Relaxed structures: CrNi6Sn

In CrNi6Sn, every Sn atom was replaced by Al, Si, Ge or Pb. Each began in the structure of CrNi6Sn, and the atoms and the lattice relaxed within its symmetry.

CrNi6Sn (P4/mmm), spin-polarized, relaxed in MS0 (VASP) (doubtful):
{"group": "P4/mmm", "cell": {"a": 3.612, "c": 7.15}, "sites": [["Cr", "1a", 0, 0, 0], ["Ni", "1c", 0.5, 0.5, 0], ["Ni", "1d", 0.5, 0.5, 0.5], ["Ni", "4i", 0, 0.5, 0.2363], ["Sn", "1b", 0, 0, 0.5]]}

CrNi6Al (P4/mmm), spin-polarized, relaxed in PBEsol (VASP):
{"group": "P4/mmm", "cell": {"a": 3.497, "c": 7.007}, "sites": [["Al", "1b", 0, 0, 0.5], ["Cr", "1a", 0, 0, 0], ["Ni", "1c", 0.5, 0.5, 0], ["Ni", "1d", 0.5, 0.5, 0.5], ["Ni", "4i", 0, 0.5, 0.2431]]}

CrNi6Al (P4/mmm), spin-polarized, relaxed in MS0 (VASP) (doubtful):
{"group": "P4/mmm", "cell": {"a": 3.506, "c": 7.033}, "sites": [["Al", "1b", 0, 0, 0.5], ["Cr", "1a", 0, 0, 0], ["Ni", "1c", 0.5, 0.5, 0], ["Ni", "1d", 0.5, 0.5, 0.5], ["Ni", "4i", 0, 0.5, 0.2476]]}

CrNi6Si (P4/mmm), spin-polarized, relaxed in MS0 (VASP) (doubtful):
{"group": "P4/mmm", "cell": {"a": 3.494, "c": 6.933}, "sites": [["Cr", "1a", 0, 0, 0], ["Ni", "1c", 0.5, 0.5, 0], ["Ni", "1d", 0.5, 0.5, 0.5], ["Ni", "4i", 0, 0.5, 0.2546], ["Si", "1b", 0, 0, 0.5]]}

CrNi6Ge (P4/mmm), spin-polarized, relaxed in PBEsol (VASP):
{"group": "P4/mmm", "cell": {"a": 3.506, "c": 7.024}, "sites": [["Cr", "1a", 0, 0, 0], ["Ge", "1b", 0, 0, 0.5], ["Ni", "1c", 0.5, 0.5, 0], ["Ni", "1d", 0.5, 0.5, 0.5], ["Ni", "4i", 0, 0.5, 0.2451]]}

CrNi6Ge (P4/mmm), spin-polarized, relaxed in MS0 (VASP) (doubtful):
{"group": "P4/mmm", "cell": {"a": 3.528, "c": 7.009}, "sites": [["Cr", "1a", 0, 0, 0], ["Ge", "1b", 0, 0, 0.5], ["Ni", "1c", 0.5, 0.5, 0], ["Ni", "1d", 0.5, 0.5, 0.5], ["Ni", "4i", 0, 0.5, 0.2481]]}

CrNi6Pb (P4/mmm), spin-polarized, relaxed in MS0 (VASP) (doubtful):
{"group": "P4/mmm", "cell": {"a": 3.646, "c": 7.271}, "sites": [["Cr", "1a", 0, 0, 0], ["Ni", "1c", 0.5, 0.5, 0], ["Ni", "1d", 0.5, 0.5, 0.5], ["Ni", "4i", 0, 0.5, 0.23], ["Pb", "1b", 0, 0, 0.5]]}

CrNi6Al (P4/mmm), held on the lattice of CrNi6Sn, spin-polarized, relaxed in PBEsol (VASP):
{"group": "P4/mmm", "cell": {"a": 3.59, "c": 7.155}, "sites": [["Al", "1b", 0, 0, 0.5], ["Cr", "1a", 0, 0, 0], ["Ni", "1c", 0.5, 0.5, 0], ["Ni", "1d", 0.5, 0.5, 0.5], ["Ni", "4i", 0, 0.5, 0.2421]]}

CrNi6Al (P4/mmm), held on the lattice of CrNi6Sn, spin-polarized, relaxed in MS0 (VASP) (doubtful):
{"group": "P4/mmm", "cell": {"a": 3.612, "c": 7.15}, "sites": [["Al", "1b", 0, 0, 0.5], ["Cr", "1a", 0, 0, 0], ["Ni", "1c", 0.5, 0.5, 0], ["Ni", "1d", 0.5, 0.5, 0.5], ["Ni", "4i", 0, 0.5, 0.2487]]}
